Relaxed structures from a DFT study of one Bi atom on free-standing pristine graphene

They can include metastable forms and reference structures, such as a clean host or a free molecule. Learned potentials proposed many of the starting structures, and made any amorphous part.

A slab (BiC72, net moment 1 μB), relaxed in r2SCAN+rVV10:
73
Lattice="14.7285 0 0 -7.3642 12.7552 0 0 0 14" pbc="T T F"
C 1.226 0.708 5.215
C 3.68 0.708 5.229
C 6.135 0.709 5.236
C 8.589 0.708 5.234
C 11.044 0.709 5.224
C 13.498 0.708 5.21
C -0.002 1.417 5.209
C 2.452 1.417 5.223
C 4.907 1.417 5.234
C 7.362 1.417 5.236
C 9.816 1.417 5.23
C 12.271 1.417 5.216
C -0.002 2.835 5.214
C 2.452 2.834 5.226
C 4.907 2.834 5.234
C 7.362 2.834 5.236
C 9.817 2.834 5.232
C 12.271 2.834 5.221
C -1.23 3.543 5.22
C 1.225 3.543 5.222
C 3.679 3.543 5.232
C 6.134 3.543 5.236
C 8.589 3.543 5.235
C 11.044 3.543 5.229
C -1.23 4.96 5.228
C 1.225 4.96 5.229
C 3.68 4.96 5.234
C 6.134 4.96 5.237
C 8.589 4.96 5.236
C 11.044 4.96 5.232
C -2.457 5.669 5.232
C -0.003 5.669 5.23
C 2.452 5.669 5.233
C 4.907 5.669 5.236
C 7.362 5.669 5.237
C 9.816 5.669 5.235
C -2.457 7.086 5.235
C -0.002 7.086 5.234
C 2.452 7.086 5.235
C 4.907 7.086 5.236
C 7.362 7.086 5.236
C 9.817 7.086 5.236
C -3.685 7.795 5.235
C -1.23 7.795 5.235
C 1.225 7.795 5.236
C 3.679 7.795 5.236
C 6.134 7.795 5.235
C 8.589 7.795 5.235
C -3.685 9.212 5.235
C -1.23 9.212 5.236
C 1.225 9.212 5.236
C 3.68 9.212 5.234
C 6.134 9.212 5.231
C 8.589 9.212 5.232
C -4.912 9.921 5.232
C -2.457 9.921 5.236
C -0.003 9.921 5.237
C 2.452 9.921 5.235
C 4.907 9.921 5.23
C 7.362 9.921 5.228
C -4.912 11.338 5.228
C -2.457 11.338 5.235
C -0.002 11.338 5.236
C 2.452 11.338 5.233
C 4.907 11.338 5.224
C 7.362 11.338 5.221
C -6.139 12.046 5.22
C -3.685 12.047 5.231
C -1.23 12.047 5.236
C 1.225 12.047 5.235
C 3.679 12.047 5.227
C 6.134 12.046 5.216
Bi -0.518 1.11 8.791

A slab (BiC72, net moment 1 μB), relaxed in r2SCAN+rVV10:
73
Lattice="14.7285 0 0 -7.3642 12.7552 0 0 0 14" pbc="T T F"
C 1.227 0.707 5.169
C 3.682 0.707 5.187
C 6.136 0.707 5.196
C 8.591 0.707 5.196
C 11.046 0.707 5.185
C 13.5 0.707 5.168
C -0.001 1.416 5.168
C 2.454 1.416 5.18
C 4.909 1.416 5.193
C 7.363 1.416 5.198
C 9.818 1.416 5.193
C 12.273 1.416 5.178
C -0.001 2.833 5.178
C 2.454 2.833 5.186
C 4.909 2.833 5.195
C 7.364 2.833 5.199
C 9.818 2.833 5.195
C 12.273 2.833 5.186
C -1.228 3.542 5.185
C 1.227 3.542 5.185
C 3.681 3.542 5.193
C 6.136 3.542 5.198
C 8.591 3.542 5.199
C 11.046 3.542 5.193
C -1.228 4.959 5.193
C 1.227 4.959 5.192
C 3.682 4.959 5.196
C 6.136 4.959 5.199
C 8.591 4.959 5.199
C 11.046 4.959 5.197
C -2.456 5.667 5.197
C -0.001 5.667 5.194
C 2.454 5.667 5.196
C 4.909 5.667 5.198
C 7.363 5.667 5.199
C 9.818 5.667 5.199
C -2.455 7.084 5.198
C -0.001 7.085 5.198
C 2.454 7.085 5.197
C 4.909 7.085 5.196
C 7.364 7.085 5.196
C 9.818 7.085 5.198
C -3.683 7.793 5.198
C -1.228 7.793 5.198
C 1.227 7.793 5.197
C 3.681 7.793 5.196
C 6.136 7.793 5.194
C 8.591 7.793 5.195
C -3.683 9.21 5.195
C -1.228 9.21 5.198
C 1.227 9.21 5.197
C 3.682 9.21 5.193
C 6.136 9.21 5.187
C 8.591 9.21 5.188
C -4.91 9.919 5.188
C -2.456 9.919 5.196
C -0.001 9.919 5.198
C 2.454 9.919 5.194
C 4.909 9.919 5.186
C 7.363 9.919 5.182
C -4.91 11.336 5.181
C -2.455 11.336 5.194
C -0.001 11.336 5.197
C 2.454 11.336 5.192
C 4.909 11.336 5.179
C 7.364 11.336 5.171
C -6.137 12.045 5.17
C -3.683 12.045 5.187
C -1.228 12.045 5.196
C 1.227 12.045 5.195
C 3.681 12.045 5.185
C 6.136 12.045 5.169
Bi -0.042 0.127 8.832

A slab (BiC72, net moment 1 μB), relaxed in r2SCAN+rVV10:
73
Lattice="14.7285 0 0 -7.3642 12.7552 0 0 0 14" pbc="T T F"
C 1.231 0.714 5.213
C 3.685 0.715 5.228
C 6.14 0.715 5.236
C 8.595 0.715 5.235
C 11.049 0.715 5.225
C 13.504 0.714 5.21
C 0.003 1.424 5.208
C 2.458 1.423 5.221
C 4.912 1.423 5.233
C 7.367 1.423 5.237
C 9.822 1.423 5.231
C 12.276 1.423 5.217
C 0.003 2.841 5.214
C 2.458 2.841 5.225
C 4.913 2.841 5.234
C 7.367 2.841 5.237
C 9.822 2.841 5.233
C 12.277 2.841 5.222
C -1.225 3.55 5.221
C 1.23 3.55 5.222
C 3.685 3.549 5.232
C 6.14 3.549 5.237
C 8.595 3.549 5.236
C 11.049 3.549 5.23
C -1.224 4.966 5.229
C 1.23 4.966 5.229
C 3.685 4.966 5.234
C 6.14 4.966 5.237
C 8.595 4.966 5.237
C 11.049 4.966 5.233
C -2.452 5.675 5.233
C 0.003 5.675 5.231
C 2.458 5.675 5.234
C 4.912 5.675 5.237
C 7.367 5.675 5.237
C 9.822 5.675 5.236
C -2.452 7.092 5.235
C 0.003 7.092 5.235
C 2.458 7.092 5.236
C 4.913 7.092 5.236
C 7.367 7.092 5.236
C 9.822 7.092 5.236
C -3.679 7.801 5.236
C -1.224 7.801 5.236
C 1.23 7.801 5.236
C 3.685 7.801 5.236
C 6.14 7.801 5.235
C 8.595 7.801 5.235
C -3.679 9.218 5.235
C -1.224 9.218 5.237
C 1.231 9.218 5.237
C 3.685 9.218 5.234
C 6.14 9.218 5.231
C 8.595 9.218 5.231
C -4.907 9.927 5.231
C -2.452 9.927 5.236
C 0.003 9.927 5.237
C 2.458 9.927 5.235
C 4.912 9.927 5.23
C 7.367 9.927 5.227
C -4.906 11.344 5.226
C -2.452 11.344 5.234
C 0.003 11.344 5.237
C 2.458 11.344 5.233
C 4.913 11.344 5.224
C 7.367 11.344 5.219
C -6.134 12.053 5.218
C -3.679 12.053 5.23
C -1.224 12.053 5.236
C 1.23 12.053 5.235
C 3.685 12.053 5.228
C 6.14 12.052 5.215
Bi -0.31 0.983 8.792

A slab (BiC72, net moment 1 μB), relaxed in r2SCAN+rVV10:
73
Lattice="14.7285 0 0 -7.3642 12.7552 0 0 0 14" pbc="T T F"
C 1.22 0.714 5.168
C 3.674 0.714 5.186
C 6.129 0.714 5.196
C 8.584 0.714 5.195
C 11.038 0.714 5.186
C 13.493 0.714 5.167
C -0.008 1.423 5.164
C 2.447 1.423 5.178
C 4.902 1.423 5.192
C 7.356 1.423 5.197
C 9.811 1.423 5.192
C 12.266 1.423 5.177
C -0.008 2.841 5.173
C 2.447 2.84 5.183
C 4.902 2.84 5.193
C 7.356 2.84 5.197
C 9.811 2.84 5.194
C 12.266 2.84 5.183
C -1.235 3.549 5.182
C 1.219 3.549 5.182
C 3.674 3.549 5.191
C 6.129 3.549 5.197
C 8.584 3.549 5.197
C 11.038 3.549 5.192
C -1.235 4.966 5.19
C 1.22 4.966 5.19
C 3.674 4.966 5.194
C 6.129 4.966 5.198
C 8.584 4.966 5.199
C 11.039 4.966 5.196
C -2.463 5.675 5.195
C -0.008 5.675 5.192
C 2.447 5.675 5.194
C 4.901 5.675 5.197
C 7.356 5.675 5.199
C 9.811 5.675 5.199
C -2.463 7.092 5.198
C -0.008 7.092 5.196
C 2.447 7.092 5.197
C 4.902 7.092 5.198
C 7.356 7.092 5.198
C 9.811 7.092 5.199
C -3.69 7.801 5.199
C -1.235 7.801 5.198
C 1.219 7.801 5.197
C 3.674 7.801 5.197
C 6.129 7.801 5.197
C 8.584 7.801 5.198
C -3.69 9.218 5.197
C -1.235 9.218 5.198
C 1.22 9.218 5.198
C 3.674 9.218 5.195
C 6.129 9.218 5.192
C 8.584 9.218 5.193
C -4.918 9.927 5.192
C -2.463 9.927 5.197
C -0.008 9.927 5.198
C 2.447 9.927 5.196
C 4.901 9.927 5.191
C 7.356 9.927 5.188
C -4.917 11.344 5.185
C -2.463 11.344 5.195
C -0.008 11.344 5.197
C 2.447 11.344 5.194
C 4.902 11.344 5.184
C 7.356 11.344 5.177
C -6.145 12.053 5.175
C -3.69 12.053 5.189
C -1.235 12.053 5.196
C 1.219 12.053 5.196
C 3.674 12.053 5.187
C 6.129 12.052 5.173
Bi -0.106 0.65 8.836
